Relaxed structures from a DFT study of Ag at the Σ9 (114)[1-10] symmetric tilt grain boundary in fcc Cu

They can include metastable forms and reference structures, such as a clean host or a free molecule. Learned potentials proposed many of the starting structures, and made any amorphous part.

A periodic cell (AgCu215), relaxed in r2SCAN with the first 32 atoms held:
216
Lattice="10.1135 0 0 5.0567 10.727 0 0 0 22.9923" pbc="T T T"
Cu 5.689 7.987 0.037
Cu 8.217 7.987 0.037
Cu 10.745 7.987 0.037
Cu 13.273 7.987 0.037
Cu 3.16 4.641 0.603
Cu 5.689 4.641 0.603
Cu 8.217 4.641 0.603
Cu 10.745 4.641 0.603
Cu 0.632 0.581 1.017
Cu 3.16 0.581 1.017
Cu 5.689 0.581 1.017
Cu 8.217 0.581 1.017
Cu 4.425 6.601 1.585
Cu 6.953 6.601 1.585
Cu 9.481 6.601 1.585
Cu 12.009 6.601 1.585
Cu 0.632 1.237 21.408
Cu 3.16 1.237 21.408
Cu 5.689 1.237 21.408
Cu 8.217 1.237 21.408
Cu 4.425 5.945 21.976
Cu 6.953 5.945 21.976
Cu 9.481 5.945 21.976
Cu 12.009 5.945 21.976
Cu 6.953 10.004 22.389
Cu 9.481 10.004 22.389
Cu 12.009 10.004 22.389
Cu 14.538 10.004 22.389
Cu 1.896 2.623 22.955
Cu 4.425 2.623 22.955
Cu 6.953 2.623 22.955
Cu 9.481 2.623 22.955
Cu 4.424 9.211 2.01
Cu 6.953 9.211 2.009
Cu 9.482 9.211 2.01
Cu 12.01 9.211 2.012
Cu 3.163 2.745 2.143
Cu 5.692 2.746 2.145
Cu 8.217 2.746 2.145
Cu 10.746 2.745 2.143
Cu 3.163 5.032 3.021
Cu 5.692 5.033 3.022
Cu 8.217 5.033 3.022
Cu 10.745 5.032 3.021
Cu 1.897 0.836 3.156
Cu 4.427 0.836 3.158
Cu 6.954 0.837 3.16
Cu 9.482 0.836 3.158
Cu 5.69 7.466 3.571
Cu 8.216 7.466 3.57
Cu 10.745 7.466 3.571
Cu 13.274 7.466 3.571
Cu 1.898 3.261 4.217
Cu 4.429 3.262 4.22
Cu 6.955 3.265 4.226
Cu 9.481 3.263 4.221
Cu 5.692 9.76 4.295
Cu 8.219 9.76 4.295
Cu 10.748 9.761 4.299
Cu 13.276 9.761 4.299
Cu 4.433 5.729 5.032
Cu 6.957 5.729 5.04
Cu 9.48 5.729 5.033
Cu 12.013 5.728 5.03
Cu 3.164 1.411 5.243
Cu 5.692 1.413 5.248
Cu 8.221 1.413 5.248
Cu 10.749 1.411 5.243
Cu 4.435 8.043 5.731
Cu 6.957 8.04 5.737
Cu 9.479 8.043 5.731
Cu 12.014 8.043 5.735
Cu 3.167 3.946 6.24
Cu 10.748 3.946 6.24
Cu 5.692 3.955 6.255
Cu 8.223 3.955 6.255
Cu 6.958 10.351 6.438
Cu 9.482 10.359 6.436
Cu 12.015 10.362 6.439
Cu 14.547 10.359 6.437
Cu 3.18 6.315 7.15
Cu 5.697 6.321 7.186
Cu 8.221 6.32 7.186
Cu 10.738 6.315 7.15
Cu 1.903 2.088 7.271
Cu 4.429 2.101 7.274
Cu 6.96 2.104 7.277
Cu 9.49 2.1 7.275
Cu 5.702 8.614 7.903
Cu 8.222 8.614 7.903
Cu 10.738 8.643 7.874
Cu 13.298 8.643 7.874
Cu 12.017 4.471 8.325
Cu 4.424 4.526 8.353
Cu 6.96 4.526 8.35
Cu 9.496 4.525 8.352
Cu 0.64 0.31 8.459
Cu 3.167 0.31 8.459
Cu 5.692 0.33 8.461
Cu 8.229 0.33 8.461
Cu 3.169 2.583 9.36
Cu 5.694 2.609 9.361
Cu 8.224 2.609 9.361
Cu 10.749 2.583 9.36
Cu 4.509 6.872 9.497
Cu 6.961 6.872 9.496
Cu 9.413 6.872 9.497
Ag 12.018 6.866 9.502
Cu 6.962 9.467 9.899
Cu 9.495 9.467 9.897
Cu 12.018 9.516 9.911
Cu 14.542 9.467 9.897
Cu 3.18 4.704 10.531
Cu 10.744 4.703 10.531
Cu 5.699 4.761 10.502
Cu 8.224 4.761 10.502
Cu 0.638 0.685 10.887
Cu 3.166 0.685 10.887
Cu 5.69 0.702 10.891
Cu 8.228 0.702 10.891
Cu 6.959 2.712 11.549
Cu 5.697 8.132 11.486
Cu 8.224 8.132 11.486
Cu 10.746 8.171 11.53
Cu 13.289 8.172 11.53
Cu 1.903 2.686 11.562
Cu 4.431 2.698 11.557
Cu 9.487 2.698 11.557
Cu 4.425 6.107 12.091
Cu 6.962 6.102 12.097
Cu 9.498 6.107 12.091
Cu 12.018 6.096 12.128
Cu 6.958 10.16 12.539
Cu 9.482 10.17 12.546
Cu 12.014 10.182 12.55
Cu 14.546 10.171 12.546
Cu 3.167 4.122 13.083
Cu 5.694 4.133 13.072
Cu 8.226 4.133 13.073
Cu 10.753 4.122 13.083
Cu 3.165 1.516 13.537
Cu 5.693 1.526 13.534
Cu 8.222 1.526 13.534
Cu 10.75 1.517 13.537
Cu 4.439 7.988 13.667
Cu 6.96 7.986 13.66
Cu 9.481 7.987 13.667
Cu 12.017 7.991 13.676
Cu 4.431 5.695 14.52
Cu 6.96 5.695 14.521
Cu 9.49 5.694 14.52
Cu 12.017 5.691 14.535
Cu 5.696 9.896 14.678
Cu 8.22 9.896 14.678
Cu 10.748 9.898 14.678
Cu 13.281 9.898 14.678
Cu 1.903 3.262 15.082
Cu 4.432 3.266 15.078
Cu 6.959 3.268 15.074
Cu 9.486 3.266 15.078
Cu 5.697 7.462 15.735
Cu 8.222 7.462 15.735
Cu 10.749 7.463 15.737
Cu 13.282 7.463 15.737
Cu 1.899 0.97 15.819
Cu 4.427 0.972 15.816
Cu 6.956 0.973 15.813
Cu 9.485 0.972 15.816
Cu 3.168 4.994 16.546
Cu 5.695 4.996 16.541
Cu 8.223 4.996 16.541
Cu 10.749 4.994 16.546
Cu 4.428 9.319 16.757
Cu 6.956 9.318 16.759
Cu 9.483 9.319 16.757
Cu 12.013 9.319 16.755
Cu 5.692 2.686 17.249
Cu 8.219 2.686 17.249
Cu 3.164 2.685 17.252
Cu 10.748 2.685 17.252
Cu 4.429 6.769 17.755
Cu 6.956 6.769 17.755
Cu 9.484 6.769 17.755
Cu 12.013 6.768 17.754
Cu 0.632 0.373 17.956
Cu 3.161 0.373 17.956
Cu 5.689 0.374 17.954
Cu 8.217 0.374 17.954
Cu 4.428 4.398 18.691
Cu 6.956 4.399 18.689
Cu 9.483 4.398 18.69
Cu 12.012 4.397 18.691
Cu 5.689 8.623 18.776
Cu 8.218 8.623 18.776
Cu 10.746 8.623 18.774
Cu 13.274 8.623 18.774
Cu 1.896 2.105 19.42
Cu 4.425 2.105 19.419
Cu 6.953 2.106 19.419
Cu 9.48 2.105 19.419
Cu 3.161 6.196 19.838
Cu 5.69 6.196 19.839
Cu 8.218 6.196 19.839
Cu 10.746 6.196 19.838
Cu 6.952 10.397 19.968
Cu 9.481 10.398 19.968
Cu 12.009 10.398 19.967
Cu 14.537 10.398 19.968
Cu 4.424 8.109 20.849
Cu 6.952 8.109 20.85
Cu 9.481 8.109 20.849
Cu 12.009 8.109 20.849
Cu 3.162 3.848 20.982
Cu 5.69 3.847 20.981
Cu 8.218 3.847 20.981
Cu 10.746 3.847 20.982

A periodic cell (AgCu215), relaxed in r2SCAN with the first 32 atoms held:
216
Lattice="10.1135 0 0 5.0567 10.727 0 0 0 22.9923" pbc="T T T"
Cu 5.689 7.987 0.037
Cu 8.217 7.987 0.037
Cu 10.745 7.987 0.037
Cu 13.273 7.987 0.037
Cu 3.16 4.641 0.603
Cu 5.689 4.641 0.603
Cu 8.217 4.641 0.603
Cu 10.745 4.641 0.603
Cu 0.632 0.581 1.017
Cu 3.16 0.581 1.017
Cu 5.689 0.581 1.017
Cu 8.217 0.581 1.017
Cu 4.425 6.601 1.585
Cu 6.953 6.601 1.585
Cu 9.481 6.601 1.585
Cu 12.009 6.601 1.585
Cu 0.632 1.237 21.408
Cu 3.16 1.237 21.408
Cu 5.689 1.237 21.408
Cu 8.217 1.237 21.408
Cu 4.425 5.945 21.976
Cu 6.953 5.945 21.976
Cu 9.481 5.945 21.976
Cu 12.009 5.945 21.976
Cu 6.953 10.004 22.389
Cu 9.481 10.004 22.389
Cu 12.009 10.004 22.389
Cu 14.538 10.004 22.389
Cu 1.896 2.623 22.955
Cu 4.425 2.623 22.955
Cu 6.953 2.623 22.955
Cu 9.481 2.623 22.955
Cu 4.425 9.212 2.01
Cu 6.952 9.212 2.01
Cu 9.481 9.213 2.012
Cu 12.009 9.213 2.012
Cu 3.165 2.746 2.143
Cu 5.69 2.748 2.147
Cu 8.215 2.746 2.143
Cu 10.747 2.745 2.14
Cu 3.168 5.034 3.021
Cu 5.69 5.038 3.029
Cu 8.213 5.034 3.021
Cu 10.747 5.032 3.017
Cu 1.897 0.837 3.157
Cu 4.426 0.837 3.161
Cu 6.953 0.837 3.161
Cu 9.483 0.838 3.157
Cu 5.689 7.47 3.576
Cu 8.21 7.468 3.567
Cu 10.745 7.467 3.568
Cu 13.28 7.468 3.567
Cu 1.9 3.261 4.212
Cu 4.427 3.268 4.226
Cu 6.954 3.268 4.226
Cu 9.481 3.261 4.212
Cu 5.691 9.764 4.304
Cu 8.213 9.765 4.299
Cu 10.748 9.762 4.309
Cu 13.282 9.765 4.299
Cu 4.427 5.738 5.048
Cu 6.957 5.738 5.048
Cu 9.48 5.72 5.026
Cu 12.018 5.72 5.025
Cu 3.16 1.418 5.245
Cu 5.692 1.417 5.249
Cu 8.225 1.418 5.245
Cu 10.749 1.412 5.246
Cu 4.436 8.049 5.748
Cu 6.95 8.049 5.748
Cu 9.459 8.038 5.705
Cu 12.04 8.038 5.704
Cu 10.75 3.916 6.234
Cu 3.161 3.955 6.25
Cu 8.226 3.955 6.25
Cu 5.693 3.961 6.253
Cu 9.47 10.376 6.439
Cu 12.031 10.377 6.438
Cu 6.954 10.361 6.453
Cu 14.547 10.362 6.453
Cu 10.751 6.223 7.127
Cu 3.156 6.334 7.195
Cu 5.694 6.336 7.196
Cu 8.233 6.333 7.195
Cu 1.905 2.089 7.282
Cu 4.428 2.107 7.276
Cu 6.961 2.107 7.277
Cu 9.486 2.089 7.282
Cu 5.697 8.626 7.934
Cu 8.158 8.625 7.938
Cu 13.351 8.626 7.938
Ag 10.754 8.569 7.954
Cu 4.429 4.535 8.341
Cu 6.962 4.535 8.341
Cu 9.486 4.505 8.345
Cu 12.019 4.505 8.345
Cu 0.639 0.32 8.484
Cu 3.169 0.322 8.483
Cu 8.223 0.323 8.483
Cu 5.696 0.37 8.497
Cu 3.172 2.609 9.36
Cu 5.694 2.636 9.362
Cu 8.217 2.61 9.359
Cu 10.751 2.603 9.361
Cu 9.463 6.817 9.543
Cu 12.043 6.817 9.543
Cu 4.439 6.877 9.497
Cu 6.955 6.876 9.496
Cu 6.955 9.493 9.945
Cu 14.554 9.494 9.945
Cu 9.464 9.528 9.985
Cu 12.045 9.528 9.985
Cu 3.175 4.766 10.494
Cu 5.697 4.791 10.487
Cu 8.22 4.766 10.494
Cu 10.754 4.761 10.495
Cu 0.638 0.727 10.917
Cu 3.158 0.737 10.92
Cu 5.695 0.743 10.922
Cu 8.232 0.738 10.92
Cu 1.901 2.746 11.546
Cu 9.489 2.746 11.546
Cu 4.43 2.75 11.547
Cu 6.959 2.751 11.546
Cu 5.696 8.089 11.479
Cu 8.221 8.088 11.481
Cu 10.753 8.09 11.467
Cu 13.285 8.088 11.481
Cu 4.432 6.075 12.116
Cu 6.963 6.074 12.116
Cu 9.491 6.072 12.114
Cu 12.017 6.072 12.114
Cu 6.957 10.136 12.526
Cu 9.486 10.144 12.53
Cu 12.013 10.144 12.53
Cu 14.542 10.136 12.526
Cu 3.166 4.12 13.101
Cu 5.695 4.123 13.099
Cu 8.224 4.12 13.101
Cu 10.752 4.12 13.102
Cu 3.164 1.514 13.522
Cu 5.693 1.516 13.524
Cu 8.222 1.514 13.522
Cu 10.749 1.511 13.521
Cu 4.432 7.974 13.658
Cu 6.959 7.974 13.658
Cu 9.489 7.975 13.653
Cu 12.016 7.975 13.653
Cu 4.431 5.689 14.539
Cu 6.96 5.689 14.539
Cu 9.488 5.69 14.538
Cu 12.016 5.69 14.538
Cu 5.693 9.889 14.666
Cu 8.222 9.889 14.667
Cu 10.75 9.889 14.667
Cu 13.279 9.889 14.667
Cu 1.902 3.256 15.088
Cu 4.431 3.256 15.088
Cu 6.959 3.256 15.088
Cu 9.488 3.256 15.088
Cu 5.695 7.463 15.734
Cu 8.223 7.464 15.732
Cu 10.751 7.464 15.731
Cu 13.279 7.464 15.732
Cu 1.899 0.963 15.811
Cu 4.428 0.963 15.811
Cu 6.956 0.963 15.811
Cu 9.485 0.963 15.811
Cu 3.165 4.99 16.552
Cu 5.694 4.989 16.552
Cu 8.223 4.99 16.552
Cu 10.751 4.99 16.552
Cu 4.427 9.318 16.753
Cu 6.956 9.318 16.753
Cu 9.484 9.318 16.753
Cu 12.012 9.318 16.753
Cu 3.163 2.679 17.253
Cu 5.691 2.679 17.253
Cu 8.22 2.679 17.253
Cu 10.748 2.679 17.254
Cu 4.427 6.768 17.753
Cu 6.956 6.768 17.753
Cu 9.485 6.769 17.752
Cu 12.013 6.769 17.752
Cu 0.632 0.369 17.954
Cu 3.161 0.369 17.954
Cu 5.689 0.369 17.954
Cu 8.218 0.369 17.954
Cu 4.427 4.395 18.694
Cu 6.955 4.395 18.694
Cu 9.484 4.395 18.694
Cu 12.012 4.396 18.694
Cu 5.689 8.622 18.773
Cu 8.217 8.623 18.773
Cu 10.746 8.623 18.773
Cu 13.274 8.622 18.773
Cu 1.896 2.102 19.42
Cu 4.424 2.102 19.42
Cu 6.953 2.102 19.42
Cu 9.481 2.102 19.42
Cu 3.161 6.196 19.838
Cu 5.689 6.196 19.837
Cu 8.218 6.196 19.837
Cu 10.746 6.196 19.837
Cu 6.952 10.396 19.968
Cu 9.48 10.396 19.968
Cu 12.009 10.396 19.968
Cu 14.537 10.396 19.968
Cu 4.423 8.109 20.849
Cu 6.952 8.109 20.849
Cu 9.48 8.109 20.849
Cu 12.009 8.109 20.849
Cu 3.161 3.847 20.983
Cu 5.69 3.847 20.983
Cu 8.218 3.847 20.983
Cu 10.746 3.847 20.983

A periodic cell (AgCu215), relaxed in r2SCAN with the first 32 atoms held:
216
Lattice="10.1135 0 0 5.0567 10.727 0 0 0 22.9923" pbc="T T T"
Cu 5.689 7.987 0.037
Cu 8.217 7.987 0.037
Cu 10.745 7.987 0.037
Cu 13.273 7.987 0.037
Cu 3.16 4.641 0.603
Cu 5.689 4.641 0.603
Cu 8.217 4.641 0.603
Cu 10.745 4.641 0.603
Cu 0.632 0.581 1.017
Cu 3.16 0.581 1.017
Cu 5.689 0.581 1.017
Cu 8.217 0.581 1.017
Cu 4.425 6.601 1.585
Cu 6.953 6.601 1.585
Cu 9.481 6.601 1.585
Cu 12.009 6.601 1.585
Cu 0.632 1.237 21.408
Cu 3.16 1.237 21.408
Cu 5.689 1.237 21.408
Cu 8.217 1.237 21.408
Cu 4.425 5.945 21.976
Cu 6.953 5.945 21.976
Cu 9.481 5.945 21.976
Cu 12.009 5.945 21.976
Cu 6.953 10.004 22.389
Cu 9.481 10.004 22.389
Cu 12.009 10.004 22.389
Cu 14.538 10.004 22.389
Cu 1.896 2.623 22.955
Cu 4.425 2.623 22.955
Cu 6.953 2.623 22.955
Cu 9.481 2.623 22.955
Cu 4.424 9.21 2.01
Cu 6.954 9.21 2.011
Cu 9.482 9.21 2.012
Cu 12.009 9.21 2.012
Cu 3.162 2.745 2.14
Cu 5.69 2.745 2.139
Cu 8.218 2.745 2.14
Cu 10.747 2.745 2.141
Cu 3.16 5.034 3.024
Cu 5.69 5.034 3.021
Cu 8.22 5.034 3.024
Cu 10.747 5.035 3.026
Cu 1.898 0.834 3.156
Cu 4.427 0.835 3.157
Cu 6.952 0.835 3.157
Cu 9.481 0.834 3.156
Cu 5.688 7.467 3.571
Cu 8.218 7.466 3.574
Cu 10.745 7.467 3.575
Cu 13.272 7.466 3.573
Cu 1.899 3.258 4.212
Cu 4.429 3.259 4.21
Cu 6.952 3.259 4.211
Cu 9.482 3.258 4.212
Cu 5.691 9.759 4.296
Cu 8.221 9.76 4.299
Cu 10.748 9.762 4.303
Cu 13.274 9.76 4.299
Cu 4.429 5.734 5.035
Cu 6.955 5.734 5.035
Cu 9.485 5.734 5.042
Cu 12.013 5.734 5.042
Cu 3.167 1.41 5.242
Cu 5.692 1.413 5.249
Cu 8.217 1.41 5.242
Cu 10.749 1.407 5.24
Cu 4.429 8.044 5.736
Cu 6.955 8.044 5.736
Cu 9.485 8.046 5.742
Cu 12.013 8.046 5.742
Cu 3.174 3.948 6.223
Cu 8.212 3.948 6.223
Cu 10.75 3.945 6.226
Cu 5.693 3.952 6.235
Cu 6.959 10.355 6.437
Cu 9.486 10.361 6.446
Cu 12.014 10.361 6.446
Cu 14.54 10.355 6.437
Cu 3.173 6.333 7.179
Cu 5.694 6.324 7.178
Cu 8.215 6.333 7.18
Cu 10.751 6.326 7.191
Cu 1.906 2.094 7.261
Cu 4.43 2.106 7.277
Cu 6.959 2.105 7.277
Cu 9.483 2.094 7.261
Cu 5.697 8.613 7.903
Cu 8.221 8.632 7.9
Cu 10.753 8.633 7.901
Cu 13.285 8.632 7.901
Cu 4.437 4.523 8.326
Cu 6.954 4.523 8.326
Cu 9.459 4.503 8.28
Cu 12.045 4.503 8.279
Cu 0.639 0.302 8.448
Cu 3.166 0.33 8.464
Cu 5.696 0.331 8.467
Cu 8.225 0.33 8.464
Cu 10.751 2.552 9.332
Cu 3.16 2.618 9.365
Cu 5.694 2.615 9.358
Cu 8.229 2.617 9.365
Cu 9.462 6.937 9.443
Cu 12.044 6.937 9.443
Cu 4.44 6.883 9.48
Cu 6.952 6.883 9.48
Cu 6.964 9.476 9.897
Cu 9.494 9.485 9.908
Cu 12.013 9.485 9.907
Cu 14.543 9.476 9.897
Cu 3.226 4.791 10.485
Cu 5.697 4.778 10.482
Cu 8.168 4.79 10.485
Ag 10.754 4.806 10.486
Cu 0.637 0.685 10.881
Cu 3.173 0.701 10.886
Cu 5.694 0.714 10.892
Cu 8.216 0.701 10.886
Cu 4.43 2.724 11.544
Cu 6.959 2.724 11.544
Cu 5.696 8.13 11.473
Cu 8.222 8.125 11.473
Cu 10.753 8.089 11.467
Cu 13.283 8.125 11.472
Cu 1.908 2.673 11.579
Cu 9.481 2.673 11.579
Cu 4.452 6.102 12.106
Cu 6.942 6.102 12.106
Cu 9.432 6.122 12.175
Cu 12.075 6.122 12.175
Cu 6.959 10.159 12.529
Cu 9.489 10.151 12.524
Cu 12.01 10.15 12.524
Cu 14.54 10.159 12.529
Cu 3.166 4.124 13.084
Cu 5.695 4.127 13.081
Cu 8.225 4.124 13.084
Cu 10.752 4.115 13.121
Cu 3.17 1.515 13.534
Cu 5.693 1.522 13.521
Cu 8.215 1.515 13.534
Cu 10.749 1.509 13.545
Cu 4.429 7.989 13.654
Cu 6.963 7.989 13.654
Cu 9.493 8.004 13.673
Cu 12.012 8.003 13.673
Cu 4.429 5.695 14.526
Cu 6.963 5.695 14.526
Cu 9.49 5.693 14.557
Cu 12.016 5.693 14.557
Cu 5.693 9.893 14.669
Cu 8.22 9.903 14.67
Cu 10.75 9.913 14.671
Cu 13.28 9.903 14.67
Cu 1.908 3.26 15.092
Cu 4.433 3.266 15.08
Cu 6.957 3.266 15.08
Cu 9.482 3.26 15.092
Cu 5.695 7.466 15.728
Cu 8.22 7.469 15.735
Cu 10.751 7.471 15.742
Cu 13.283 7.469 15.735
Cu 1.898 0.967 15.82
Cu 4.426 0.976 15.817
Cu 6.957 0.976 15.817
Cu 9.485 0.967 15.82
Cu 5.694 4.998 16.544
Cu 3.172 4.994 16.555
Cu 8.217 4.994 16.554
Cu 10.751 4.99 16.561
Cu 4.428 9.321 16.755
Cu 6.954 9.321 16.755
Cu 9.482 9.326 16.752
Cu 12.013 9.326 16.752
Cu 3.164 2.684 17.256
Cu 5.691 2.689 17.253
Cu 8.219 2.685 17.256
Cu 10.748 2.681 17.258
Cu 4.429 6.773 17.753
Cu 6.954 6.773 17.753
Cu 9.483 6.77 17.754
Cu 12.015 6.77 17.754
Cu 0.632 0.371 17.959
Cu 3.16 0.373 17.958
Cu 5.689 0.376 17.955
Cu 8.218 0.373 17.957
Cu 4.429 4.399 18.695
Cu 6.954 4.399 18.695
Cu 9.482 4.397 18.697
Cu 12.014 4.397 18.698
Cu 5.689 8.625 18.775
Cu 8.217 8.625 18.773
Cu 10.745 8.625 18.77
Cu 13.274 8.625 18.773
Cu 1.896 2.104 19.422
Cu 4.424 2.106 19.422
Cu 6.952 2.106 19.421
Cu 9.481 2.104 19.422
Cu 3.162 6.198 19.838
Cu 5.69 6.199 19.839
Cu 8.217 6.199 19.838
Cu 10.746 6.198 19.838
Cu 6.952 10.397 19.97
Cu 9.481 10.398 19.968
Cu 12.008 10.398 19.968
Cu 14.536 10.397 19.97
Cu 4.423 8.11 20.849
Cu 6.953 8.11 20.849
Cu 9.481 8.11 20.848
Cu 12.008 8.11 20.848
Cu 3.162 3.848 20.984
Cu 5.69 3.848 20.984
Cu 8.218 3.848 20.983
Cu 10.746 3.848 20.984

A periodic cell (AgCu215), relaxed in r2SCAN with the first 32 atoms held:
216
Lattice="10.1135 0 0 5.0567 10.727 0 0 0 22.9923" pbc="T T T"
Cu 5.689 7.987 0.037
Cu 8.217 7.987 0.037
Cu 10.745 7.987 0.037
Cu 13.273 7.987 0.037
Cu 3.16 4.641 0.603
Cu 5.689 4.641 0.603
Cu 8.217 4.641 0.603
Cu 10.745 4.641 0.603
Cu 0.632 0.581 1.017
Cu 3.16 0.581 1.017
Cu 5.689 0.581 1.017
Cu 8.217 0.581 1.017
Cu 4.425 6.601 1.585
Cu 6.953 6.601 1.585
Cu 9.481 6.601 1.585
Cu 12.009 6.601 1.585
Cu 0.632 1.237 21.408
Cu 3.16 1.237 21.408
Cu 5.689 1.237 21.408
Cu 8.217 1.237 21.408
Cu 4.425 5.945 21.976
Cu 6.953 5.945 21.976
Cu 9.481 5.945 21.976
Cu 12.009 5.945 21.976
Cu 6.953 10.004 22.389
Cu 9.481 10.004 22.389
Cu 12.009 10.004 22.389
Cu 14.538 10.004 22.389
Cu 1.896 2.623 22.955
Cu 4.425 2.623 22.955
Cu 6.953 2.623 22.955
Cu 9.481 2.623 22.955
Cu 4.424 9.212 2.01
Cu 6.954 9.212 2.01
Cu 9.482 9.213 2.011
Cu 12.009 9.213 2.011
Cu 3.163 2.747 2.142
Cu 5.691 2.747 2.143
Cu 8.218 2.747 2.143
Cu 10.747 2.747 2.142
Cu 3.163 5.035 3.022
Cu 5.69 5.034 3.022
Cu 8.218 5.035 3.022
Cu 10.747 5.035 3.022
Cu 1.898 0.838 3.156
Cu 4.426 0.838 3.157
Cu 6.954 0.838 3.157
Cu 9.482 0.838 3.156
Cu 5.689 7.471 3.568
Cu 8.217 7.472 3.57
Cu 10.745 7.472 3.571
Cu 13.273 7.472 3.57
Cu 1.899 3.265 4.216
Cu 4.427 3.263 4.218
Cu 6.954 3.263 4.218
Cu 9.482 3.264 4.216
Cu 5.691 9.765 4.295
Cu 8.22 9.765 4.3
Cu 10.748 9.765 4.303
Cu 13.275 9.765 4.3
Cu 4.429 5.741 5.032
Cu 6.955 5.741 5.032
Cu 9.483 5.742 5.03
Cu 12.014 5.742 5.03
Cu 3.164 1.413 5.244
Cu 5.692 1.412 5.245
Cu 8.22 1.413 5.244
Cu 10.749 1.415 5.239
Cu 4.43 8.053 5.733
Cu 6.955 8.053 5.733
Cu 9.485 8.052 5.739
Cu 12.014 8.052 5.739
Cu 3.166 3.964 6.234
Cu 5.693 3.965 6.237
Cu 8.22 3.964 6.234
Cu 10.75 3.966 6.231
Cu 6.954 10.365 6.439
Cu 9.484 10.362 6.447
Cu 12.016 10.362 6.447
Cu 14.547 10.365 6.439
Cu 3.171 6.334 7.167
Cu 5.694 6.34 7.177
Cu 8.217 6.334 7.167
Cu 10.751 6.333 7.165
Cu 1.899 2.119 7.261
Cu 4.43 2.115 7.264
Cu 6.959 2.115 7.264
Cu 9.491 2.119 7.261
Cu 5.697 8.636 7.904
Cu 8.213 8.632 7.897
Cu 10.753 8.629 7.913
Cu 13.294 8.632 7.897
Cu 4.433 4.535 8.324
Cu 6.958 4.535 8.324
Cu 9.488 4.529 8.321
Cu 12.016 4.529 8.321
Cu 3.15 0.352 8.449
Cu 8.241 0.352 8.449
Cu 0.639 0.347 8.461
Cu 5.696 0.344 8.454
Cu 3.167 2.626 9.345
Cu 5.695 2.619 9.348
Cu 8.222 2.626 9.345
Cu 10.751 2.634 9.351
Cu 9.459 6.859 9.4
Cu 12.047 6.859 9.401
Cu 4.441 6.885 9.467
Cu 6.951 6.885 9.467
Cu 6.948 9.501 9.902
Cu 9.441 9.536 9.859
Cu 12.067 9.535 9.859
Cu 14.559 9.501 9.901
Cu 3.176 4.791 10.464
Cu 5.697 4.781 10.47
Cu 8.218 4.791 10.464
Cu 10.754 4.822 10.473
Cu 0.638 0.739 10.897
Cu 3.154 0.734 10.891
Cu 5.695 0.71 10.892
Cu 8.235 0.734 10.891
Cu 8.173 8.093 11.45
Ag 10.753 8.079 11.423
Cu 13.333 8.093 11.449
Cu 4.432 2.738 11.529
Cu 6.958 2.738 11.53
Cu 1.902 2.765 11.526
Cu 9.488 2.765 11.526
Cu 5.696 8.096 11.454
Cu 9.44 6.023 12.147
Cu 12.067 6.023 12.147
Cu 4.446 6.068 12.107
Cu 6.948 6.068 12.107
Cu 6.952 10.142 12.512
Cu 14.547 10.142 12.512
Cu 9.463 10.186 12.543
Cu 12.036 10.187 12.544
Cu 3.178 4.099 13.106
Cu 5.695 4.111 13.093
Cu 8.213 4.099 13.106
Cu 10.752 4.109 13.107
Cu 3.157 1.52 13.518
Cu 5.693 1.524 13.521
Cu 8.228 1.521 13.519
Cu 10.749 1.514 13.511
Cu 4.441 7.974 13.648
Cu 6.951 7.974 13.648
Cu 9.453 7.976 13.68
Cu 12.052 7.976 13.68
Cu 4.431 5.687 14.532
Cu 6.96 5.687 14.532
Cu 9.489 5.68 14.553
Cu 12.017 5.68 14.553
Cu 5.693 9.892 14.66
Cu 8.21 9.894 14.667
Cu 10.75 9.884 14.658
Cu 13.29 9.894 14.667
Cu 1.903 3.252 15.094
Cu 4.433 3.255 15.094
Cu 6.957 3.255 15.093
Cu 9.487 3.252 15.094
Cu 5.694 7.462 15.731
Cu 8.214 7.458 15.739
Cu 10.751 7.46 15.732
Cu 13.289 7.458 15.74
Cu 1.896 0.963 15.814
Cu 4.427 0.96 15.808
Cu 6.955 0.96 15.808
Cu 9.486 0.963 15.814
Cu 3.17 4.987 16.557
Cu 5.694 4.99 16.551
Cu 8.218 4.987 16.557
Cu 10.751 4.986 16.561
Cu 9.483 9.315 16.746
Cu 12.013 9.315 16.746
Cu 4.43 9.318 16.753
Cu 6.952 9.318 16.753
Cu 3.164 2.676 17.256
Cu 5.691 2.677 17.255
Cu 8.219 2.676 17.256
Cu 10.748 2.677 17.259
Cu 4.43 6.768 17.757
Cu 6.954 6.768 17.757
Cu 9.484 6.767 17.753
Cu 12.013 6.767 17.753
Cu 0.632 0.368 17.957
Cu 3.161 0.366 17.953
Cu 5.689 0.366 17.952
Cu 8.216 0.366 17.953
Cu 4.428 4.394 18.697
Cu 6.954 4.394 18.697
Cu 9.482 4.394 18.698
Cu 12.013 4.394 18.698
Cu 5.689 8.623 18.775
Cu 8.218 8.623 18.771
Cu 10.745 8.623 18.769
Cu 13.273 8.622 18.771
Cu 1.896 2.1 19.421
Cu 4.425 2.1 19.42
Cu 6.952 2.1 19.42
Cu 9.48 2.1 19.421
Cu 3.161 6.196 19.839
Cu 5.689 6.196 19.84
Cu 8.218 6.196 19.838
Cu 10.746 6.196 19.838
Cu 6.953 10.396 19.969
Cu 9.481 10.396 19.968
Cu 12.008 10.396 19.968
Cu 14.536 10.396 19.969
Cu 4.423 8.109 20.849
Cu 6.953 8.109 20.849
Cu 9.481 8.109 20.848
Cu 12.008 8.109 20.848
Cu 3.161 3.846 20.984
Cu 5.689 3.846 20.984
Cu 8.217 3.846 20.983
Cu 10.746 3.846 20.983
